Relaxed structures: P42/mnm RuO2(110) on P42/mnm TiO2(110)

1 cell of RuO2(110) on 1 of TiO2(110), with [001] along [001]; the film is strained by +2.7% and −4.9% in the plane and +2.1% along its normal. The learned potential PET-MAD placed the film on the substrate, for up to three pairs of terminations. DFT then relaxed up to 6 Å on each side of the interface, with the rest of the substrate held and the rest of the film rigid, and the same atoms of each slab alone.

The slab of P42/mnm TiO2(110) alone (24 O and 12 Ti atoms), relaxed in r2SCAN+rVV10:
36
Lattice="2.9574 0 0 0 6.4877 0 0 0 32" pbc="T T F"
O 0.01 6.484 6.62
Ti 1.497 0.003 7.682
O 1.484 2.026 7.748
O 1.485 4.46 7.754
Ti 0.004 3.245 8.076
O 0 0.003 9.159
O 0 3.242 9.873
Ti 0.012 6.487 11.011
O 1.478 1.298 11.12
O 1.478 5.187 11.12
Ti 1.478 3.243 11.231
O 0 3.244 12.407
O 0 0 13.111
Ti 1.479 0 14.381
O 1.479 1.974 14.381
Ti 0 3.244 14.381
O 1.479 4.514 14.381
O 0 0 15.651
O 0 3.244 16.355
Ti 0 0 17.625
O 1.479 1.27 17.625
Ti 1.479 3.244 17.625
O 1.479 5.218 17.625
O 0 3.244 18.895
O 0 0 19.599
Ti 1.48 0.078 20.781
O 1.478 1.951 20.87
O 1.478 4.544 20.879
Ti 0 3.308 20.984
O 2.957 0.005 22.14
O 2.957 3.244 22.835
Ti 2.957 6.486 23.942
O 1.477 1.215 24.26
Ti 1.476 3.241 24.315
O 1.477 5.27 24.259
O 2.956 3.242 25.378
